Relaxed structures from a DFT study of C substituting for Si at the coincidence interface of B20 CoSi(001) with N-terminated TiN(111)

They can include metastable forms and reference structures, such as a clean host or a free molecule. Learned potentials proposed many of the starting structures, and made any amorphous part.

A slab (CCo72N60Si71Ti45, net moment 1.6 μB), relaxed in r2SCAN with the first 54 atoms held:
249
Lattice="8.7644 0 0 -4.3822 13.1466 0 0 0 33.54" pbc="T T F"
Ti 0.09 1.75 12.358
Ti 4.493 4.379 12.439
Ti 5.977 6.956 12.363
Ti 0.124 12.297 12.391
Ti 3.074 1.722 12.526
Ti 6.015 1.684 12.485
Ti -1.369 4.309 12.524
Ti 1.597 4.384 12.499
Ti 3.064 6.923 12.493
Ti 0.034 7.047 12.517
Ti 1.582 9.596 12.526
Ti 4.477 9.56 12.533
Ti -2.784 12.291 12.535
Ti -1.312 9.662 12.608
Ti 3.059 12.15 12.653
N 1.532 2.603 13.435
N 5.948 5.239 13.408
N 1.576 13.132 13.424
N 3.077 0.031 13.474
N 4.574 2.638 13.506
N 7.462 2.602 13.509
N 3.011 5.203 13.504
N 0.084 5.272 13.478
N 4.559 7.703 13.53
N 0.142 0.105 13.58
N -1.406 7.953 13.558
N 3.033 10.432 13.644
N 0.186 10.664 13.57
N 1.567 7.877 13.677
N -2.846 10.471 13.704
Co 2.188 0.262 15.104
Si 5.294 2.733 15.118
Si 1.304 2.799 15.143
Si 5.327 7.133 15.095
Co -2.133 9.058 15.113
Co 2.132 9.245 15.105
Si 0.887 11.247 15.142
Co 6.234 0.248 15.21
Si -0.209 4.94 15.222
Co 2.172 4.979 15.244
Co 6.237 5.01 15.233
Si 1.281 7.085 15.272
Si -3.098 11.272 15.275
Si 8.546 0.301 15.36
Co 7.627 2.656 15.5
Co 3.392 11.308 16.004
Si 4.17 0.264 16.083
Si 4.188 4.735 16.123
Si -0.113 9.065 16.114
Si 4.215 9.076 16.132
Co -0.956 6.961 16.166
Co 3.294 2.582 16.253
Co 3.347 6.999 16.317
Co -1.056 11.274 16.318
C 5.951 5.261 5.065
N 5.964 5.29 6.26
N 0.127 0.012 6.52
N 3.033 0.017 6.517
N 5.964 0.015 6.512
N 1.579 2.671 6.509
N 4.515 2.657 6.522
N 7.408 2.656 6.521
N 0.094 5.317 6.537
N 3.066 5.317 6.535
N 1.582 7.932 6.531
N -2.802 10.53 6.548
N 0.12 10.545 6.537
N 3.044 10.542 6.543
N -1.335 7.901 6.56
N 4.497 7.901 6.562
Ti 1.578 0.945 7.276
Ti 4.496 0.908 7.279
Ti 7.433 0.91 7.28
Ti 0.12 3.58 7.282
Ti 3.039 3.58 7.282
Ti 1.579 6.222 7.302
Ti -2.805 8.831 7.336
Ti 0.133 8.846 7.322
Ti 3.03 8.846 7.333
Ti 4.505 11.449 7.324
Ti -1.344 11.45 7.309
Ti 1.582 11.454 7.31
Ti 5.96 3.402 7.411
Ti -1.242 6.278 7.432
Ti 4.4 6.273 7.434
N 0.121 1.742 8.81
N 3.04 1.744 8.811
N 5.962 1.762 8.761
N -1.358 4.385 8.779
N 1.581 4.364 8.809
N 4.515 4.392 8.778
N 0.118 7.009 8.802
N 3.036 7.008 8.799
N 5.968 6.991 8.8
N 1.578 9.633 8.849
N -2.803 12.254 8.841
N 0.118 12.259 8.822
N 3.048 12.258 8.825
N -1.338 9.635 8.851
N 4.504 9.634 8.85
Ti 5.989 0.026 9.939
Ti 1.579 2.618 9.915
Ti 7.437 2.648 9.931
Ti 5.963 5.277 9.925
Ti -1.356 13.144 9.937
Ti 4.486 2.638 9.969
Ti 0.117 5.244 10.002
Ti 3.034 5.238 9.967
Ti -1.346 7.932 9.988
Ti 1.586 7.868 10.005
Ti 4.496 7.906 10.01
Ti -2.808 10.499 10.023
Ti 0.129 10.526 9.972
Ti 3.05 10.502 10.016
Ti -4.266 13.116 9.984
N 5.969 3.489 11.148
N 1.592 0.858 11.188
N 4.507 0.892 11.165
N 7.423 0.861 11.153
N 0.113 3.504 11.152
N 3.033 3.49 11.18
N -1.322 6.138 11.165
N 1.558 6.138 11.208
N 4.485 6.106 11.168
N -2.796 8.784 11.233
N 0.112 8.785 11.244
N -1.349 11.396 11.213
N 1.608 11.38 11.203
N 3.033 8.734 11.255
N 4.496 11.372 11.269
Co 1.006 1.596 17.076
Co 5.558 1.698 17.28
Si 6.506 3.892 17.304
Si 1.959 3.913 17.409
Co 1.143 6.013 17.41
Si -2.33 8.253 17.445
Co -3.236 10.381 17.394
Co 1.185 10.421 17.413
Si 2.045 12.642 17.382
Si -2.402 12.692 17.404
Co 5.551 6.048 17.461
Si 2.024 8.308 17.489
Si 7.748 1.697 18.059
Si -0.957 6.026 18.233
Si 3.408 1.668 18.256
Co 4.329 3.822 18.329
Si 3.412 6.058 18.332
Si -0.956 10.438 18.34
Si 3.385 10.484 18.254
Co -0.092 12.608 18.332
Co 4.274 12.585 18.307
Co -0.117 3.783 18.355
Co -0.087 8.189 18.352
Co 4.3 8.219 18.368
Co 6.48 0.384 19.542
Co 2.058 0.378 19.564
Si 1.198 2.481 19.61
Si 5.618 2.486 19.594
Co 2.075 4.724 19.587
Co 6.48 4.725 19.56
Co -2.299 9.123 19.611
Co 2.081 9.14 19.621
Si -3.174 11.277 19.645
Si 1.219 11.288 19.646
Si 1.214 6.872 19.666
Si 5.611 6.88 19.669
Si 4.222 0.326 20.448
Si 8.595 0.331 20.429
Co 3.341 2.548 20.479
Co 7.721 2.566 20.495
Si -0.153 4.688 20.469
Si 4.228 4.681 20.468
Co -1.024 6.92 20.527
Co 3.351 6.926 20.529
Si -0.158 9.071 20.482
Si 4.22 9.086 20.483
Co -1.027 11.327 20.52
Co 3.35 11.328 20.508
Co 1.153 1.638 21.779
Co 5.549 1.637 21.766
Si 2.028 3.865 21.836
Si 6.423 3.871 21.849
Co 1.155 6.006 21.808
Co 5.548 6.004 21.788
Si -2.348 8.253 21.849
Si 2.037 8.254 21.849
Co -3.222 10.405 21.788
Co 1.156 10.403 21.792
Si -2.356 12.65 21.826
Si 2.037 12.655 21.822
Si 3.403 1.688 22.636
Si 7.789 1.692 22.643
Si 3.406 10.455 22.649
Co -0.103 3.837 22.734
Co 4.274 3.821 22.702
Si -0.975 6.067 22.679
Si 3.413 6.062 22.659
Co -0.101 8.213 22.715
Co 4.277 8.21 22.711
Si -0.985 10.455 22.651
Co -0.109 12.6 22.693
Co 4.274 12.601 22.693
Co 2.088 0.381 23.969
Co 6.478 0.377 23.969
Si 5.585 2.511 24.048
Co 2.096 4.757 23.97
Co 6.474 4.754 23.988
Co -2.297 9.138 23.982
Co 2.09 9.143 23.977
Si -3.184 11.281 24.043
Si 1.204 11.287 24.045
Si 1.2 2.522 24.057
Si 1.2 6.891 24.071
Si 5.589 6.882 24.07
Si 4.211 0.31 24.849
Si -0.162 9.093 24.839
Si 8.601 0.305 24.858
Co 3.333 2.538 24.872
Co 7.723 2.534 24.878
Si 4.223 4.695 24.868
Co -1.041 6.937 24.912
Co 3.351 6.92 24.862
Si 4.22 9.073 24.868
Co -1.047 11.308 24.862
Co 3.335 11.303 24.864
Si -0.22 4.745 24.96
Co 5.567 1.584 26.137
Co 1.241 6.002 26.131
Co -3.186 10.385 26.148
Co 1.198 10.372 26.146
Co 1.188 1.605 26.152
Co 5.573 5.955 26.187
Si 6.42 3.783 26.382
Si 2.062 3.864 26.398
Si -2.334 8.241 26.354
Si 2.081 8.215 26.411
Si -2.309 12.609 26.422
Si 2.074 12.597 26.417
Co -0.123 8.158 26.937
Si 3.428 1.6 27.03
Si 7.794 1.568 27.041
Co -0.137 3.739 27.03
Co 4.246 3.77 26.988
Si 3.429 5.984 27.044
Co 4.262 8.167 26.997
Si -0.946 10.393 27.025
Si 3.437 10.376 27.032
Co 4.262 12.54 26.98
Co -0.119 12.552 26.97
